Relaxed structures: Pnnm CaCl2(100) on C2/m BiSe2(10-1)

2 cells of CaCl2(100) on 1 of BiSe2(10-1), with [001] along [010]; the film is strained by +4.0% and +0.5% in the plane and −3.8% along its normal. The learned potential PET-MAD placed the film on the substrate, for up to three pairs of terminations. DFT then relaxed up to 6 Å on each side of the interface, with the rest of the substrate held and the rest of the film rigid, and the same atoms of each slab alone.

The interface (16 Bi, 12 Ca, 24 Cl and 32 Se atoms), relaxed in r2SCAN+rVV10:
84
Lattice="4.1622 0 0 0 13.4542 0 0 0 56" pbc="T T F"
Se 4.155 5.609 6.91
Bi 0.011 1.251 7.293
Se 4.151 12.259 7.923
Se 4.159 8.804 8.44
Bi 2.064 6.585 8.47
Se 2.091 1.563 9.151
Se 2.083 3.751 10.014
Se 0.003 9.661 10.649
Bi 2.079 11.797 10.716
Se 0.001 6.314 11.18
Se 0.001 0.224 11.737
Bi 0 3.767 12.117
Bi 2.081 7.381 12.985
Se 2.081 10.905 13.364
Se 2.081 4.823 13.936
Bi 0 12.743 14.294
Se 2.081 1.449 14.407
Se 0 7.417 15.075
Se 0 9.574 16.031
Se 2.081 2.087 16.698
Bi 0 4.247 16.812
Se 2.081 12.167 17.169
Se 2.081 6.086 17.742
Bi 2.081 9.61 18.121
Bi 0 13.224 18.989
Se 0 3.294 19.369
Se 0 10.666 19.941
Bi 2.081 5.132 20.298
Se 0 7.292 20.412
Se 2.081 13.26 21.079
Se 2.081 1.963 22.035
Se 0 7.931 22.703
Bi 2.081 10.09 22.816
Se 0 4.556 23.174
Se 0 11.929 23.746
Bi 0 1.998 24.125
Bi 2.093 5.653 24.908
Se 2.09 9.191 25.38
Se 2.091 3.095 25.929
Bi 4.161 11.071 26.362
Se 2.082 13.188 26.47
Se 4.158 5.658 26.954
Se 0.019 7.874 27.804
Se 1.954 0.416 28.727
Bi 3.908 2.661 28.731
Se 2.058 10.351 29.588
Bi 2.101 7.759 29.694
Se 1.927 4.26 29.846
Cl 4.052 1.575 31.331
Cl 4.142 8.045 31.86
Ca 1.977 3.041 32.481
Ca 2.048 9.876 32.528
Cl 4.126 11.278 33.605
Cl 4.064 4.438 33.665
Cl 2.015 0.97 34.27
Cl 2.033 7.887 34.474
Ca 4.109 6.505 35.557
Ca 4.101 13.231 35.585
Cl 2.024 5.381 36.97
Cl 2.024 12.108 36.97
Cl 4.105 2.017 37.153
Cl 4.105 8.745 37.153
Ca 2.024 3.121 38.555
Ca 2.024 9.848 38.555
Cl 4.106 4.225 39.958
Cl 4.106 10.952 39.958
Cl 2.025 0.862 40.134
Cl 2.025 7.589 40.134
Ca 4.105 6.489 41.537
Ca 4.105 13.216 41.537
Cl 2.024 5.381 42.938
Cl 2.024 12.108 42.938
Cl 4.105 2.017 43.121
Cl 4.105 8.745 43.121
Ca 2.023 3.115 44.523
Ca 2.023 9.842 44.523
Cl 4.104 4.172 45.984
Cl 4.104 10.899 45.984
Cl 2.025 0.932 46.15
Cl 2.025 7.659 46.15
Ca 4.106 6.407 47.543
Ca 4.106 13.134 47.543
Cl 2.026 5.824 49.073
Cl 2.026 12.551 49.073

The strained slab of Pnnm CaCl2(100) alone (12 Ca and 24 Cl atoms), relaxed in r2SCAN+rVV10:
36
Lattice="4.1622 0 0 0 13.4542 0 0 0 32" pbc="T T F"
Cl 4.104 2.477 6.971
Cl 4.097 9.198 6.97
Ca 2.024 3.036 8.51
Ca 2.014 9.762 8.508
Cl 4.106 4.272 9.912
Cl 4.104 11.003 9.905
Cl 2.025 0.792 10.061
Cl 2.023 7.52 10.059
Ca 4.105 6.465 11.525
Ca 4.106 13.193 11.526
Cl 2.025 5.367 12.928
Cl 2.025 12.095 12.928
Cl 4.106 2.004 13.111
Cl 4.106 8.731 13.111
Ca 2.026 3.107 14.512
Ca 2.026 9.834 14.512
Cl 4.107 4.211 15.915
Cl 4.107 10.938 15.915
Cl 2.026 0.848 16.091
Cl 2.026 7.575 16.091
Ca 4.106 6.475 17.495
Ca 4.106 13.202 17.495
Cl 2.025 5.367 18.896
Cl 2.025 12.095 18.896
Cl 4.106 2.004 19.079
Cl 4.106 8.731 19.079
Ca 2.025 3.101 20.48
Ca 2.025 9.828 20.48
Cl 4.106 4.158 21.942
Cl 4.106 10.886 21.942
Cl 2.027 0.918 22.108
Cl 2.027 7.645 22.108
Ca 4.108 6.393 23.5
Ca 4.108 13.12 23.5
Cl 2.027 5.811 25.03
Cl 2.027 12.538 25.03
